Relaxed structures from a DFT study of the Mo2N (fcc metal with ordered N in half of its octahedral holes)(001) / fcc Ir(111) junction

They can include metastable forms and reference structures, such as a clean host or a free molecule. Learned potentials proposed many of the starting structures, and made any amorphous part.

The stack (85 Ir, 60 Mo and 30 N atoms), relaxed in r2SCAN under constraints:
175
Lattice="9.6582 0 0 3.9764 11.2589 0 0 0 33" pbc="T T F"
Mo 4.829 0 6.504
N 6.77 0.938 6.5
Mo 8.711 1.876 6.504
N 0.994 2.815 6.5
Mo 2.935 3.753 6.504
N 4.876 4.691 6.5
Mo 6.817 5.629 6.504
N 8.758 6.568 6.5
Mo 10.699 7.506 6.504
N 2.982 8.444 6.5
Mo 4.923 9.382 6.504
N 6.864 10.321 6.5
Mo 1.941 0.938 6.705
Mo 5.823 2.815 6.705
Mo 9.705 4.691 6.705
Mo 3.929 6.568 6.705
Mo 7.811 8.444 6.705
Mo 11.693 10.321 6.705
Mo 0 0 8.399
Mo 3.882 1.876 8.399
Mo 7.764 3.753 8.399
Mo 1.988 5.629 8.399
Mo 5.87 7.506 8.399
Mo 9.752 9.382 8.399
N 4.829 0 8.603
Mo 6.77 0.938 8.599
N 8.711 1.876 8.603
Mo 0.994 2.815 8.599
N 2.935 3.753 8.603
Mo 4.876 4.691 8.599
N 6.817 5.629 8.603
Mo 8.758 6.568 8.599
N 10.699 7.506 8.603
Mo 2.982 8.444 8.599
N 4.923 9.382 8.603
Mo 6.864 10.321 8.599
Mo 1.94 0.916 10.357
Mo 9.693 4.712 10.381
Mo 3.909 6.569 10.411
N 5.839 7.505 10.383
Mo 11.705 10.323 10.434
Mo 5.812 2.791 10.473
N 7.779 3.731 10.546
N 11.639 5.613 10.531
Mo 7.79 8.463 10.492
N 9.755 9.376 10.536
N 3.845 1.847 10.558
N 3.98 11.255 10.594
Mo 4.919 0.011 10.741
Mo 8.612 1.793 10.672
Mo 6.829 5.652 10.7
Mo 10.68 7.482 10.738
Mo 4.964 9.41 10.729
Mo 2.962 3.769 10.752
Mo 4.903 4.723 12.33
Mo 6.689 0.849 12.363
N 1.931 0.975 12.442
Mo 8.772 6.538 12.355
Mo 5.926 7.628 12.44
N 9.725 4.684 12.492
N 3.972 6.584 12.501
N 11.78 10.314 12.549
N 5.843 2.792 12.606
N 7.867 8.495 12.587
Mo 3.919 1.897 12.693
N 8.846 1.907 12.715
Mo 7.706 3.85 12.728
Mo 2.012 5.682 12.674
Mo 3.004 8.421 12.679
Mo 9.866 9.286 12.706
Mo 1.102 2.905 12.761
Mo 6.948 10.372 12.831
Mo 4.16 11.137 12.861
N 3.724 0.489 14.171
N 4.87 4.795 14.333
N 8.76 6.511 14.343
N 6.806 0.79 14.372
N 5.938 7.356 14.414
Mo 2.97 3.925 14.6
Mo 9.726 4.708 14.648
Mo 10.594 7.486 14.631
Mo 1.959 1.177 14.681
Mo 6.85 5.479 14.746
Mo 3.924 6.674 14.748
Mo 12.02 10.225 14.697
Mo 8.394 2.011 14.756
Mo 5.713 2.956 14.763
Mo 7.842 8.323 14.773
Mo 5.155 9.229 14.768
Mo 9.265 10.796 14.961
Ir 1.305 3.442 16.648
Ir 12.028 8.074 16.699
Ir 8.349 4.088 16.772
Ir 3.903 2.762 16.87
Ir 3.133 5.385 16.896
Ir 10.191 6.048 16.946
Ir 9.396 8.715 16.853
Ir 6.767 9.424 16.927
Ir 4.125 10.112 16.933
Ir 9.13 1.419 17.017
Ir 6.519 2.112 17.041
Ir 5.767 4.687 17.016
Ir 7.548 6.72 17.036
Ir 2.051 0.772 17.077
Ir 4.935 7.395 17.061
Ir 11.207 10.711 17.083
Ir 4.613 0.154 17.168
Ir 2.395 2.333 19.227
Ir 9.46 2.994 19.182
Ir 6.855 3.651 19.24
Ir 4.207 4.302 19.21
Ir 11.285 4.962 19.189
Ir 8.703 5.629 19.208
Ir 6.081 6.298 19.237
Ir 3.47 6.969 19.23
Ir 10.542 7.636 19.183
Ir 7.931 8.301 19.236
Ir 12.354 9.593 19.249
Ir 0.57 0.312 19.282
Ir 7.639 0.992 19.271
Ir 5.015 1.699 19.286
Ir 5.302 8.963 19.25
Ir 9.741 10.258 19.279
Ir 7.133 10.915 19.306
Ir 1.282 3.436 21.436
Ir 8.341 4.099 21.437
Ir 3.123 5.422 21.444
Ir 4.666 0.122 21.488
Ir 2.053 0.784 21.488
Ir 9.11 1.448 21.477
Ir 6.506 2.11 21.473
Ir 3.885 2.776 21.461
Ir 5.733 4.762 21.455
Ir 10.177 6.082 21.452
Ir 7.57 6.744 21.458
Ir 4.962 7.402 21.468
Ir 12.012 8.06 21.453
Ir 9.409 8.717 21.461
Ir 6.8 9.379 21.478
Ir 4.189 10.043 21.472
Ir 11.244 10.708 21.479
Ir 6.153 0.568 23.654
Ir 3.546 1.23 23.654
Ir 0.939 1.892 23.654
Ir 7.991 2.555 23.654
Ir 5.384 3.217 23.654
Ir 2.777 3.879 23.654
Ir 9.829 4.541 23.654
Ir 7.222 5.204 23.654
Ir 4.615 5.866 23.654
Ir 11.667 6.528 23.654
Ir 9.06 7.191 23.654
Ir 6.453 7.853 23.654
Ir 3.847 8.515 23.654
Ir 10.898 9.178 23.654
Ir 8.291 9.84 23.654
Ir 5.685 10.502 23.654
Ir 12.736 11.164 23.654
Ir 0.593 0.353 25.875
Ir 7.645 1.015 25.875
Ir 5.038 1.678 25.875
Ir 2.431 2.34 25.875
Ir 9.483 3.002 25.875
Ir 6.876 3.664 25.875
Ir 4.269 4.327 25.875
Ir 11.321 4.989 25.875
Ir 8.714 5.651 25.875
Ir 6.107 6.314 25.875
Ir 3.5 6.976 25.875
Ir 10.552 7.638 25.875
Ir 7.945 8.3 25.875
Ir 5.338 8.963 25.875
Ir 12.39 9.625 25.875
Ir 9.783 10.287 25.875
Ir 7.176 10.95 25.875

The stack (85 Ir, 62 Mo and 31 N atoms), relaxed in r2SCAN under constraints:
178
Lattice="9.6582 0 0 3.9764 11.2589 0 0 0 33" pbc="T T F"
Mo 4.829 0 6.504
N 6.77 0.938 6.5
Mo 8.711 1.876 6.504
N 0.994 2.815 6.5
Mo 2.935 3.753 6.504
N 4.876 4.691 6.5
Mo 6.817 5.629 6.504
N 8.758 6.568 6.5
Mo 10.699 7.506 6.504
N 2.982 8.444 6.5
Mo 4.923 9.382 6.504
N 6.864 10.321 6.5
Mo 1.941 0.938 6.705
Mo 5.823 2.815 6.705
Mo 9.705 4.691 6.705
Mo 3.929 6.568 6.705
Mo 7.811 8.444 6.705
Mo 11.693 10.321 6.705
Mo 0 0 8.399
Mo 3.882 1.876 8.399
Mo 7.764 3.753 8.399
Mo 1.988 5.629 8.399
Mo 5.87 7.506 8.399
Mo 9.752 9.382 8.399
N 4.829 0 8.603
Mo 6.77 0.938 8.599
N 8.711 1.876 8.603
Mo 0.994 2.815 8.599
N 2.935 3.753 8.603
Mo 4.876 4.691 8.599
N 6.817 5.629 8.603
Mo 8.758 6.568 8.599
N 10.699 7.506 8.603
Mo 2.982 8.444 8.599
N 4.923 9.382 8.603
Mo 6.864 10.321 8.599
Mo 5.818 2.828 10.361
Mo 9.72 4.698 10.364
Mo 7.82 8.424 10.405
N 9.756 9.394 10.443
N 3.888 1.874 10.519
N 7.768 3.75 10.469
N 5.884 7.519 10.465
N 13.621 11.24 10.496
Mo 1.918 0.918 10.617
Mo 3.956 6.578 10.606
Mo 11.667 10.343 10.577
Mo 8.734 1.91 10.736
Mo 2.927 3.748 10.749
Mo 6.77 5.572 10.727
N 11.631 5.634 10.656
Mo 8.734 11.232 10.745
Mo 10.726 7.543 10.761
Mo 4.913 9.356 10.771
N 5.764 2.776 12.434
Mo 10.629 2.857 12.417
Mo 4.814 4.591 12.395
N 9.7 4.668 12.431
N 7.779 8.374 12.436
Mo 8.839 6.572 12.482
Mo 3.092 8.489 12.495
Mo 9.687 9.452 12.538
Mo 6.761 10.2 12.454
Mo 9.634 0.164 12.617
Mo 7.734 3.685 12.605
Mo 5.842 7.298 12.558
N 1.926 0.926 12.737
Mo 6.73 0.985 12.651
Mo 3.81 1.774 12.674
N 3.897 6.492 12.721
N 11.686 10.314 12.669
Mo 11.611 5.791 12.853
N 10.278 6.529 14.177
N 4.816 4.495 14.427
N 6.097 10.137 14.418
N 1.072 2.857 14.469
N 3.812 8.294 14.489
N 9.764 9.095 14.509
Mo 6.163 3.006 14.639
N 8.108 3.808 14.567
Mo 10.956 10.748 14.821
Mo 1.917 0.98 14.93
Mo 8.875 1.899 14.86
Mo 2.983 3.598 14.964
Mo 9.856 4.726 15.027
Mo 6.896 5.508 14.992
Mo 4.122 6.29 15.003
Mo 4.776 1.011 15.097
Mo 11.526 8.005 15.06
Mo 7.978 9.963 15.091
Mo 3.967 10.185 15.065
Mo 8.712 7.395 15.197
Mo 5.953 8.201 15.171
Ir 7.24 1.323 16.856
Ir 9.875 0.634 17.063
Ir 2.095 2.542 17.233
Ir 6.499 3.931 17.249
Ir 10.972 5.194 17.215
Ir 8.367 5.852 17.194
Ir 5.724 6.549 17.19
Ir 3.099 7.235 17.247
Ir 12.022 9.889 17.151
Ir 6.832 11.253 17.217
Ir 4.669 2.045 17.341
Ir 9.13 3.21 17.289
Ir 3.875 4.607 17.271
Ir 10.202 7.901 17.35
Ir 7.568 8.57 17.284
Ir 9.455 10.573 17.269
Ir 4.946 9.266 17.351
Ir 8.393 0.198 19.448
Ir 5.797 0.871 19.485
Ir 3.19 1.518 19.498
Ir 10.235 2.175 19.492
Ir 7.634 2.83 19.471
Ir 5.038 3.543 19.526
Ir 2.422 4.166 19.514
Ir 9.482 4.821 19.485
Ir 6.87 5.493 19.497
Ir 4.271 6.152 19.532
Ir 11.305 6.791 19.516
Ir 8.692 7.462 19.531
Ir 6.099 8.121 19.517
Ir 3.49 8.779 19.51
Ir 10.537 9.47 19.504
Ir 7.946 10.112 19.514
Ir 5.34 10.799 19.491
Ir 4.3 0.416 21.724
Ir 1.691 1.072 21.72
Ir 8.747 1.723 21.712
Ir 6.149 2.391 21.715
Ir 3.543 3.049 21.73
Ir 10.594 3.709 21.727
Ir 7.993 4.373 21.711
Ir 5.382 5.05 21.746
Ir 2.766 5.704 21.735
Ir 9.823 6.366 21.733
Ir 7.214 7.026 21.738
Ir 4.6 7.698 21.735
Ir 11.657 8.366 21.728
Ir 9.052 9.015 21.73
Ir 6.44 9.683 21.721
Ir 3.83 10.355 21.704
Ir 10.887 11.014 21.712
Ir 9.864 0.618 23.921
Ir 7.258 1.28 23.921
Ir 4.651 1.943 23.921
Ir 2.044 2.605 23.921
Ir 9.096 3.267 23.921
Ir 6.489 3.93 23.921
Ir 3.882 4.592 23.921
Ir 10.934 5.254 23.921
Ir 8.327 5.917 23.921
Ir 5.72 6.579 23.921
Ir 3.113 7.241 23.921
Ir 10.165 7.903 23.921
Ir 7.558 8.566 23.921
Ir 4.951 9.228 23.921
Ir 12.003 9.89 23.921
Ir 9.396 10.553 23.921
Ir 6.789 11.215 23.921
Ir 8.373 0.171 26.141
Ir 5.766 0.833 26.141
Ir 3.159 1.495 26.141
Ir 10.21 2.158 26.141
Ir 7.604 2.82 26.141
Ir 4.997 3.482 26.141
Ir 2.39 4.144 26.141
Ir 9.442 4.807 26.141
Ir 6.835 5.469 26.141
Ir 4.228 6.131 26.141
Ir 11.28 6.794 26.141
Ir 8.673 7.456 26.141
Ir 6.066 8.118 26.141
Ir 3.459 8.78 26.141
Ir 10.511 9.443 26.141
Ir 7.904 10.105 26.141
Ir 5.297 10.767 26.141

The stack (84 Ir, 60 Mo and 30 N atoms), relaxed in r2SCAN under constraints:
174
Lattice="9.6582 0 0 3.9764 11.2589 0 0 0 33" pbc="T T F"
Mo 4.829 0 6.504
N 6.77 0.938 6.5
Mo 8.711 1.876 6.504
N 0.994 2.815 6.5
Mo 2.935 3.753 6.504
N 4.876 4.691 6.5
Mo 6.817 5.629 6.504
N 8.758 6.568 6.5
Mo 10.699 7.506 6.504
N 2.982 8.444 6.5
Mo 4.923 9.382 6.504
N 6.864 10.321 6.5
Mo 1.941 0.938 6.705
Mo 5.823 2.815 6.705
Mo 9.705 4.691 6.705
Mo 3.929 6.568 6.705
Mo 7.811 8.444 6.705
Mo 11.693 10.321 6.705
Mo 0 0 8.399
Mo 3.882 1.876 8.399
Mo 7.764 3.753 8.399
Mo 1.988 5.629 8.399
Mo 5.87 7.506 8.399
Mo 9.752 9.382 8.399
N 4.829 0 8.603
Mo 6.77 0.938 8.599
N 8.711 1.876 8.603
Mo 0.994 2.815 8.599
N 2.935 3.753 8.603
Mo 4.876 4.691 8.599
N 6.817 5.629 8.603
Mo 8.758 6.568 8.599
N 10.699 7.506 8.603
Mo 2.982 8.444 8.599
N 4.923 9.382 8.603
Mo 6.864 10.321 8.599
Mo 1.94 0.936 10.396
Mo 5.814 2.796 10.436
Mo 9.713 4.688 10.396
Mo 3.914 6.574 10.391
N 5.835 7.501 10.388
N 9.724 9.364 10.437
N 7.767 3.716 10.54
N 1.983 5.612 10.528
Mo 7.753 8.474 10.498
Mo 11.675 10.311 10.543
N 0.012 0.003 10.633
N 3.865 1.854 10.603
Mo 4.935 0.013 10.73
Mo 8.813 1.875 10.675
Mo 6.86 5.652 10.697
Mo 10.749 7.539 10.738
Mo 4.968 9.428 10.731
Mo 3.007 3.774 10.765
Mo 4.924 4.738 12.339
Mo 8.776 6.589 12.349
Mo 5.989 7.637 12.433
N 1.956 0.985 12.499
N 9.749 4.714 12.502
N 4.012 6.604 12.48
Mo 9.946 9.539 12.499
N 5.873 2.821 12.558
Mo 3.084 8.417 12.626
N 7.949 8.526 12.604
N 11.87 10.4 12.649
Mo 4.012 1.78 12.749
N 8.794 1.905 12.743
Mo 1.139 2.913 12.696
Mo 7.727 3.893 12.714
Mo 2.01 5.689 12.673
Mo 6.912 10.332 12.728
Mo 6.809 0.965 12.887
Mo 4.153 11.117 12.939
N 3.742 0.265 14.19
N 4.858 4.81 14.33
N 8.777 6.53 14.34
N 5.993 7.393 14.405
N 9.839 9.341 14.484
Mo 2.954 3.885 14.579
Mo 9.72 4.653 14.638
Mo 2.097 1.24 14.69
Mo 5.754 2.972 14.698
Mo 6.858 5.533 14.721
Mo 3.927 6.659 14.721
Mo 10.652 7.447 14.694
Mo 5.182 9.243 14.732
Mo 8.661 2.177 14.783
Mo 11.96 10.009 14.76
Mo 7.913 8.351 14.868
Mo 5.517 0.169 15.041
Ir 1.301 3.206 16.612
Ir 3.922 2.547 16.801
Ir 8.355 3.959 16.845
Ir 12.035 7.862 16.788
Ir 6.545 1.856 16.882
Ir 3.154 5.238 16.894
Ir 10.2 5.916 16.923
Ir 4.125 9.89 16.933
Ir 2.068 0.528 17.049
Ir 9.159 1.158 16.997
Ir 5.782 4.538 16.981
Ir 7.554 6.597 17.038
Ir 4.938 7.234 17.04
Ir 9.409 8.464 17.029
Ir 6.755 9.195 16.971
Ir 11.174 10.5 17.091
Ir 3.563 1.008 19.15
Ir 2.782 3.641 19.124
Ir 9.837 4.302 19.133
Ir 6.114 0.374 19.217
Ir 0.945 1.688 19.185
Ir 8.008 2.322 19.15
Ir 5.387 2.951 19.15
Ir 7.231 4.964 19.182
Ir 4.617 5.625 19.17
Ir 11.678 6.307 19.166
Ir 9.076 6.971 19.209
Ir 6.462 7.645 19.228
Ir 3.846 8.312 19.204
Ir 10.899 8.971 19.22
Ir 8.29 9.655 19.193
Ir 5.689 10.29 19.237
Ir 12.712 10.947 19.253
Ir 0.598 0.141 21.43
Ir 7.64 0.806 21.423
Ir 5.03 1.466 21.427
Ir 2.437 2.119 21.401
Ir 9.492 2.788 21.409
Ir 6.882 3.437 21.391
Ir 4.271 4.099 21.379
Ir 11.326 4.76 21.375
Ir 8.723 5.422 21.387
Ir 6.108 6.089 21.412
Ir 3.502 6.752 21.403
Ir 10.561 7.405 21.417
Ir 7.958 8.082 21.425
Ir 5.347 8.731 21.432
Ir 12.4 9.391 21.432
Ir 9.786 10.065 21.419
Ir 7.18 10.731 21.415
Ir 2.091 0.582 23.608
Ir 9.142 1.244 23.608
Ir 6.536 1.906 23.608
Ir 3.929 2.569 23.608
Ir 1.322 3.231 23.608
Ir 8.374 3.893 23.608
Ir 5.767 4.555 23.608
Ir 3.16 5.218 23.608
Ir 10.212 5.88 23.608
Ir 7.605 6.542 23.608
Ir 4.998 7.205 23.608
Ir 12.05 7.867 23.608
Ir 9.443 8.529 23.608
Ir 6.836 9.191 23.608
Ir 4.229 9.854 23.608
Ir 11.281 10.516 23.608
Ir 8.674 11.178 23.608
Ir 6.189 0.367 25.829
Ir 3.583 1.029 25.829
Ir 0.976 1.692 25.829
Ir 8.027 2.354 25.829
Ir 5.421 3.016 25.829
Ir 2.814 3.678 25.829
Ir 9.865 4.341 25.829
Ir 7.259 5.003 25.829
Ir 4.652 5.665 25.829
Ir 11.703 6.328 25.829
Ir 9.097 6.99 25.829
Ir 6.49 7.652 25.829
Ir 3.883 8.314 25.829
Ir 10.935 8.977 25.829
Ir 8.328 9.639 25.829
Ir 5.721 10.301 25.829
Ir 12.773 10.964 25.829

One of the parted halves (60 Mo and 30 N atoms), relaxed in r2SCAN with the first 36 atoms held:
90
Lattice="9.6582 0 0 3.9764 11.2589 0 0 0 33" pbc="T T F"
Mo 4.829 0 6.504
N 6.77 0.938 6.5
Mo 8.711 1.876 6.504
N 0.994 2.815 6.5
Mo 2.935 3.753 6.504
N 4.876 4.691 6.5
Mo 6.817 5.629 6.504
N 8.758 6.568 6.5
Mo 10.699 7.506 6.504
N 2.982 8.444 6.5
Mo 4.923 9.382 6.504
N 6.864 10.321 6.5
Mo 1.941 0.938 6.705
Mo 5.823 2.815 6.705
Mo 9.705 4.691 6.705
Mo 3.929 6.568 6.705
Mo 7.811 8.444 6.705
Mo 11.693 10.321 6.705
Mo 0 0 8.399
Mo 3.882 1.876 8.399
Mo 7.764 3.753 8.399
Mo 1.988 5.629 8.399
Mo 5.87 7.506 8.399
Mo 9.752 9.382 8.399
N 4.829 0 8.603
Mo 6.77 0.938 8.599
N 8.711 1.876 8.603
Mo 0.994 2.815 8.599
N 2.935 3.753 8.603
Mo 4.876 4.691 8.599
N 6.817 5.629 8.603
Mo 8.758 6.568 8.599
N 10.699 7.506 8.603
Mo 2.982 8.444 8.599
N 4.923 9.382 8.603
Mo 6.864 10.321 8.599
Mo 1.941 0.938 10.321
Mo 5.823 2.815 10.32
Mo 9.706 4.692 10.32
Mo 3.93 6.568 10.32
Mo 7.812 8.444 10.32
Mo 11.694 10.321 10.321
N 0 0 10.534
N 3.882 1.877 10.535
N 7.765 3.753 10.534
N 1.989 5.63 10.534
N 5.871 7.506 10.534
N 9.753 9.383 10.534
Mo 4.829 0 10.709
Mo 8.712 1.877 10.71
Mo 2.935 3.754 10.709
Mo 6.818 5.63 10.709
Mo 10.7 7.507 10.709
Mo 4.924 9.383 10.709
N 1.942 0.939 12.415
N 5.823 2.815 12.413
N 9.706 4.692 12.413
N 3.93 6.568 12.413
N 7.812 8.444 12.413
N 11.694 10.321 12.414
Mo 6.772 0.94 12.544
Mo 0.997 2.818 12.544
Mo 4.878 4.692 12.543
Mo 8.76 6.568 12.543
Mo 2.985 8.445 12.544
Mo 6.866 10.321 12.544
Mo 0 0 12.678
Mo 3.881 1.878 12.679
Mo 7.764 3.754 12.678
Mo 1.989 5.629 12.679
Mo 5.87 7.506 12.679
Mo 9.752 9.383 12.678
Mo 4.829 0 14.349
Mo 8.712 1.877 14.349
Mo 10.698 7.507 14.349
Mo 4.923 9.383 14.349
Mo 1.939 0.937 14.425
Mo 5.824 2.815 14.425
Mo 2.936 3.753 14.351
Mo 9.703 4.689 14.425
Mo 6.818 5.63 14.35
Mo 3.926 6.568 14.425
Mo 7.809 8.446 14.425
Mo 11.69 10.32 14.425
N 6.771 0.939 14.701
N 0.995 2.815 14.701
N 4.877 4.692 14.7
N 8.758 6.568 14.7
N 12.64 8.445 14.701
N 6.864 10.322 14.702

One of the parted halves (85 Ir atoms), relaxed in r2SCAN with the first 34 atoms held:
85
Lattice="9.6582 0 0 3.9764 11.2589 0 0 0 33" pbc="T T F"
Ir 9.625 0.66 23.59
Ir 7.018 1.322 23.59
Ir 4.412 1.985 23.59
Ir 1.805 2.647 23.59
Ir 8.856 3.309 23.59
Ir 6.25 3.971 23.59
Ir 3.643 4.634 23.59
Ir 10.694 5.296 23.59
Ir 8.087 5.958 23.59
Ir 5.481 6.621 23.59
Ir 2.874 7.283 23.59
Ir 9.925 7.945 23.59
Ir 7.319 8.607 23.59
Ir 4.712 9.27 23.59
Ir 11.763 9.932 23.59
Ir 9.157 10.594 23.59
Ir 6.55 11.257 23.59
Ir 4.065 0.445 25.811
Ir 1.459 1.108 25.811
Ir 8.51 1.77 25.811
Ir 5.903 2.432 25.811
Ir 3.297 3.094 25.811
Ir 10.348 3.757 25.811
Ir 7.741 4.419 25.811
Ir 5.135 5.081 25.811
Ir 2.528 5.744 25.811
Ir 9.579 6.406 25.811
Ir 6.973 7.068 25.811
Ir 4.366 7.73 25.811
Ir 11.417 8.393 25.811
Ir 8.811 9.055 25.811
Ir 6.204 9.717 25.811
Ir 13.255 10.38 25.811
Ir 10.649 11.042 25.811
Ir 9.597 0.64 16.99
Ir 6.99 1.301 16.991
Ir 4.383 1.965 16.99
Ir 1.777 2.628 16.989
Ir 8.828 3.289 16.991
Ir 6.221 3.951 16.99
Ir 3.614 4.615 16.99
Ir 10.665 5.276 16.99
Ir 8.058 5.938 16.99
Ir 5.452 6.601 16.99
Ir 2.845 7.264 16.99
Ir 9.896 7.925 16.99
Ir 7.29 8.588 16.99
Ir 4.684 9.251 16.99
Ir 11.735 9.912 16.99
Ir 9.128 10.574 16.991
Ir 6.522 11.237 16.99
Ir 4.04 0.426 19.163
Ir 1.434 1.089 19.162
Ir 8.485 1.75 19.163
Ir 5.878 2.412 19.163
Ir 3.272 3.075 19.163
Ir 10.323 3.737 19.163
Ir 7.716 4.399 19.163
Ir 5.109 5.062 19.163
Ir 2.502 5.724 19.163
Ir 9.553 6.386 19.163
Ir 6.947 7.049 19.162
Ir 4.34 7.711 19.163
Ir 11.392 8.373 19.162
Ir 8.785 9.035 19.163
Ir 6.179 9.698 19.163
Ir 13.23 10.36 19.163
Ir 10.623 11.022 19.163
Ir 8.136 0.212 21.381
Ir 5.529 0.874 21.381
Ir 2.922 1.536 21.381
Ir 9.974 2.199 21.381
Ir 7.367 2.861 21.381
Ir 4.76 3.523 21.381
Ir 2.153 4.186 21.381
Ir 9.204 4.847 21.381
Ir 6.598 5.51 21.381
Ir 3.991 6.173 21.381
Ir 11.042 6.835 21.381
Ir 8.436 7.497 21.381
Ir 5.829 8.159 21.381
Ir 3.223 8.822 21.381
Ir 10.274 9.483 21.381
Ir 7.667 10.146 21.381
Ir 5.061 10.809 21.381
